Relaxed structures from a DFT study of these cases:
- P in place of one Ti atom 1.3 Å below the Al-terminated Al3Ti(110) surface
- P in place of one Ti atom 4.0 Å below the Al-terminated Al3Ti(110) surface

They can include metastable forms, forms that only their symmetry keeps from distorting, and reference structures, such as a clean host or a free molecule. Many lattices were held, and may come from another functional. Learned potentials proposed many of the starting structures, and made any amorphous part.

A slab (42 Al, 1 P and 11 Ti atoms), relaxed in rev-vdW-DF2 with the first 18 atoms held:
54
Lattice="9.1961 0 0 -4.0263 7.6053 0 0 0 24.3" pbc="T T F"
Al 4.598 0 5.5
Al 6.992 1.268 5.5
Al 0.191 2.535 5.5
Al 2.585 3.803 5.5
Al 4.979 5.07 5.5
Al -1.823 6.338 5.5
Ti 0 0 6.854
Al 2.394 1.268 6.854
Ti 4.789 2.535 6.854
Al -2.013 3.803 6.854
Ti 0.381 5.07 6.854
Al 2.776 6.338 6.854
Al 4.598 0 8.209
Al 6.992 1.268 8.209
Al 0.191 2.535 8.209
Al 2.585 3.803 8.209
Al 4.979 5.07 8.209
Al -1.823 6.338 8.209
Ti 2.39 1.264 9.618
Al 4.791 2.534 9.574
Ti -2.006 3.806 9.623
Al 0.389 5.074 9.568
Al 5.163 7.604 9.565
Ti 2.773 6.34 9.674
Al 4.603 0 10.94
Al 6.993 1.267 10.943
Al 0.199 2.539 10.925
Al 2.591 3.805 10.936
Al 4.979 5.069 10.919
Al -1.819 6.341 10.926
Ti 9.19 0 12.252
Al 2.399 1.266 12.298
Ti 4.8 2.543 12.304
Al -1.994 3.809 12.311
Ti 0.4 5.073 12.267
Al 2.777 6.329 12.497
Al 4.582 0.023 13.642
Al 0.203 2.555 13.616
Al 2.604 3.753 13.636
Al 5.035 5.086 13.581
Al -1.812 6.36 13.619
Al 7.012 1.312 13.652
Al 9.11 0.035 15.042
Ti 2.406 1.253 15.008
Ti -1.994 3.895 15.027
Al 0.545 5.116 15.073
Al 4.786 2.602 15.173
Al 0.13 2.49 16.252
Al 4.868 5.154 16.278
Al -1.802 6.378 16.251
Al 4.665 0.072 16.437
Al 6.918 1.484 16.382
Al 2.589 3.439 16.52
P 2.432 5.793 16.656

A slab (42 Al, 1 P and 11 Ti atoms), relaxed in rev-vdW-DF2 with the first 18 atoms held:
54
Lattice="9.1961 0 0 -4.0263 7.6053 0 0 0 24.3" pbc="T T F"
Al 4.598 0 5.5
Al 6.992 1.268 5.5
Al 0.191 2.535 5.5
Al 2.585 3.803 5.5
Al 4.979 5.07 5.5
Al -1.823 6.338 5.5
Ti 0 0 6.854
Al 2.394 1.268 6.854
Ti 4.789 2.535 6.854
Al -2.013 3.803 6.854
Ti 0.381 5.07 6.854
Al 2.776 6.338 6.854
Al 4.598 0 8.209
Al 6.992 1.268 8.209
Al 0.191 2.535 8.209
Al 2.585 3.803 8.209
Al 4.979 5.07 8.209
Al -1.823 6.338 8.209
Al 0.009 0.004 9.563
Ti 2.404 1.272 9.636
Ti 7.174 3.798 9.636
Al 0.373 5.066 9.563
Ti 2.776 6.338 9.635
Al 4.789 2.535 9.72
Al 7.023 1.269 10.895
Al 0.191 2.535 10.945
Al 2.555 3.802 10.896
Al 4.998 5.095 10.896
Al -1.822 6.338 10.945
Al 0.554 7.582 10.896
Al 2.458 1.302 12.324
Al 7.119 3.769 12.324
Ti 0.407 5.084 12.274
Al 2.775 6.339 12.301
Ti 5.145 7.592 12.274
Al 0.19 2.535 13.645
Al -1.823 6.338 13.645
Al 7.046 1.224 13.695
Al 2.531 3.846 13.695
Al 4.973 5.138 13.696
Al 0.577 7.535 13.696
P 4.788 2.534 13.908
Ti 2.776 6.337 14.998
Ti 2.532 1.34 15.113
Ti 7.045 3.729 15.113
Al 0.074 0.038 15.168
Al 0.307 5.03 15.168
Al 0.191 2.534 16.32
Al 4.788 2.534 16.338
Al -1.823 6.337 16.319
Al 7.069 1.145 16.362
Al 2.508 3.924 16.362
Al 4.922 5.201 16.362
Al 0.63 7.472 16.362

A slab (42 Al, 1 P and 11 Ti atoms), relaxed in rev-vdW-DF2 with the first 18 atoms held:
54
Lattice="9.1961 0 0 -4.0263 7.6053 0 0 0 24.3" pbc="T T F"
Al 4.598 0 5.5
Al 6.992 1.268 5.5
Al 0.191 2.535 5.5
Al 2.585 3.803 5.5
Al 4.979 5.07 5.5
Al -1.823 6.338 5.5
Ti 0 0 6.854
Al 2.394 1.268 6.854
Ti 4.789 2.535 6.854
Al -2.013 3.803 6.854
Ti 0.381 5.07 6.854
Al 2.776 6.338 6.854
Al 4.598 0 8.209
Al 6.992 1.268 8.209
Al 0.191 2.535 8.209
Al 2.585 3.803 8.209
Al 4.979 5.07 8.209
Al -1.823 6.338 8.209
Al 0.009 0.006 9.569
Ti 2.401 1.271 9.623
Ti 7.174 3.798 9.641
Al 0.374 5.067 9.563
Ti 2.778 6.339 9.646
Al 4.785 2.533 9.723
Al 7.024 1.276 10.908
Al 0.183 2.541 10.944
Al 2.551 3.808 10.889
Al 5.004 5.092 10.908
Al -1.822 6.329 10.944
Al 0.557 7.575 10.889
Al 2.435 1.29 12.281
Ti 0.408 5.085 12.282
Al 2.794 6.349 12.316
Ti 5.166 7.604 12.287
Al 7.11 3.765 12.36
P 4.406 2.333 13.549
Al 7.02 1.262 13.708
Al 0.191 2.537 13.651
Al 2.462 3.916 13.733
Al 4.991 5.096 13.709
Al -1.821 6.337 13.651
Al 0.596 7.44 13.733
Ti 2.799 6.351 15.02
Al 0.071 0.037 15.143
Ti 2.522 1.336 15.09
Ti 7.173 3.797 15.141
Al 0.359 5.059 15.247
Al 4.835 2.56 15.972
Al 0.236 2.54 16.322
Al -1.792 6.372 16.322
Al 7.085 1.198 16.358
Al 2.564 3.907 16.395
Al 4.974 5.187 16.358
Al 0.646 7.53 16.395
